Relaxed surfaces of Ti3Cu4Sn4 (I-42m)

Miller indices refer to the conventional cell with roughly a = 6.0 Å, c = 11.9 Å. A slab's termination, or an adsorbate's site, needn't be the most stable one. Unless it was free, the lattice is the bulk crystal's, which may come from another functional.

A (001) slab (8 Cu, 8 Sn and 6 Ti atoms), relaxed in r2SCAN with the first 9 atoms held:
22
Lattice="5.9723 0 0 0 5.9723 0 0 0 26.6421" pbc="T T F"
Ti 0 0 11.804
Sn 2.986 0 11.804
Sn 0 2.986 11.804
Cu 1.44 1.44 13.321
Cu 4.533 4.533 13.321
Sn 2.986 2.986 14.657
Ti 2.986 0 14.79
Ti 0 2.986 14.79
Sn 0 0 14.923
Cu 1.513 1.513 7.539
Sn 5.899 5.899 8.626
Sn 3.043 3.043 8.78
Ti 5.901 3.051 8.908
Ti 3.051 5.901 8.908
Cu 4.511 1.464 10.303
Cu 1.464 4.511 10.303
Cu 4.391 1.527 16.339
Cu 1.527 4.391 16.339
Cu 4.464 4.464 16.53
Ti 2.914 2.914 17.872
Sn 2.869 0.025 17.987
Sn 0.025 2.869 17.987

A (114) slab (20 Cu, 20 Sn and 15 Ti atoms), relaxed in r2SCAN with the first 17 atoms held:
55
Lattice="8.4462 0 0 4.2231 10.3437 0 0 0 26.8892" pbc="T T F"
Ti 2.112 -0.001 12.226
Ti 6.335 -0.001 12.226
Cu 2.036 2.571 12.206
Cu 6.41 2.571 12.206
Sn 2.112 5.171 12.226
Sn 6.335 5.171 12.226
Sn 8.446 8.542 13.336
Ti 8.446 3.447 13.445
Cu 4.223 6.108 13.421
Cu 8.446 5.985 13.508
Sn 4.223 8.695 13.553
Cu 6.41 9.467 14.644
Cu 10.482 9.467 14.644
Sn 2.112 1.723 14.664
Sn 6.335 1.723 14.664
Ti 6.335 6.895 14.664
Ti 10.558 6.895 14.664
Sn 2.006 1.119 7.808
Sn 6.44 1.119 7.808
Cu 8.446 2.502 8.501
Cu 4.223 2.295 8.649
Ti 8.446 10.064 8.646
Sn 4.223 4.888 8.675
Sn 8.446 5.068 8.938
Cu 6.253 6.007 9.691
Cu 10.639 6.007 9.691
Ti 2.11 3.363 9.786
Ti 6.337 3.363 9.786
Sn 6.322 8.593 9.775
Sn 10.57 8.593 9.775
Sn 8.446 1.61 10.912
Ti 4.223 6.887 10.94
Cu 8.446 9.511 11.035
Cu 4.223 9.409 11.074
Sn 4.223 1.772 11.157
Sn 4.223 5.108 15.717
Ti 8.446 10.341 15.842
Cu 8.446 2.387 15.975
Cu 4.223 2.516 15.971
Sn 8.446 5.173 15.953
Cu 4.223 9.713 16.223
Ti 2.112 3.554 17.051
Ti 6.334 3.554 17.051
Cu 6.298 6.038 17.089
Cu 10.595 6.038 17.089
Sn 6.514 8.549 17.2
Sn 10.379 8.549 17.2
Ti 1.829 0.902 17.46
Ti 6.617 0.902 17.46
Ti 4.223 7.064 17.999
Cu 8.446 10.005 18.267
Sn 4.223 2.228 18.594
Sn 8.446 2.65 18.673
Cu 3.039 4.875 19.029
Cu 5.407 4.875 19.029

A (111) slab (24 Cu, 24 Sn and 18 Ti atoms), relaxed in r2SCAN with the first 24 atoms held:
66
Lattice="8.4462 0 0 -4.2231 12.6668 0 0 0 26.6444" pbc="T T F"
Cu -2.187 9.829 11.331
Cu 2.187 9.829 11.331
Sn 2.112 4.925 11.837
Sn 6.335 4.925 11.837
Ti 4.223 11.259 11.837
Cu 0 6.38 12.272
Cu 4.223 6.33 12.414
Sn 4.223 1.282 12.788
Ti -2.112 7.74 12.832
Ti 2.112 7.74 12.832
Sn 0 1.532 12.877
Cu 2.187 2.792 13.322
Cu 6.259 2.792 13.322
Ti 4.223 4.221 13.828
Sn -2.112 10.555 13.828
Sn 2.112 10.555 13.828
Cu 4.223 12.01 14.262
Cu 0 11.96 14.405
Ti 2.112 0.703 14.823
Ti 6.335 0.703 14.823
Sn 0 6.911 14.779
Sn 4.223 7.161 14.867
Cu -2.036 8.421 15.313
Cu 2.036 8.421 15.313
Sn 2.221 6.502 8.134
Sn 6.225 6.502 8.134
Cu 4.223 8.079 8.111
Cu 0 7.946 8.434
Cu 4.223 10.564 8.449
Ti -2.093 9.229 8.892
Ti 2.093 9.229 8.892
Sn 0 2.883 9.089
Sn 4.223 3.109 9.182
Cu 2.054 4.274 9.291
Cu 6.392 4.274 9.291
Ti 0 10.769 9.493
Sn -2.323 12.025 9.61
Sn 2.323 12.025 9.61
Ti 0 5.716 9.78
Cu 4.223 0.64 10.177
Cu 0 0.762 10.419
Sn 4.223 8.284 10.746
Ti 2.187 2.067 10.842
Ti 6.26 2.068 10.843
Sn 0 8.485 10.958
Sn 2.141 3.488 15.822
Sn 6.305 3.488 15.835
Ti 0.008 9.837 15.766
Cu -0.015 4.879 16.237
Cu 4.232 4.957 16.295
Cu 4.21 9.179 16.615
Ti 2.55 11.229 16.676
Ti -2.544 11.259 16.656
Ti 2.099 6.231 16.791
Ti 6.357 6.241 16.802
Sn 4.231 0.072 16.885
Cu 2.022 1.328 17.26
Cu 6.44 1.328 17.263
Ti 0.021 2.978 17.735
Sn 1.946 8.734 17.985
Sn -1.971 8.897 17.982
Cu 0.069 10.497 18.116
Sn 0.006 0.203 18.222
Sn 4.02 6.014 18.741
Sn 0.193 5.582 18.79
Cu -2.059 6.655 19.26
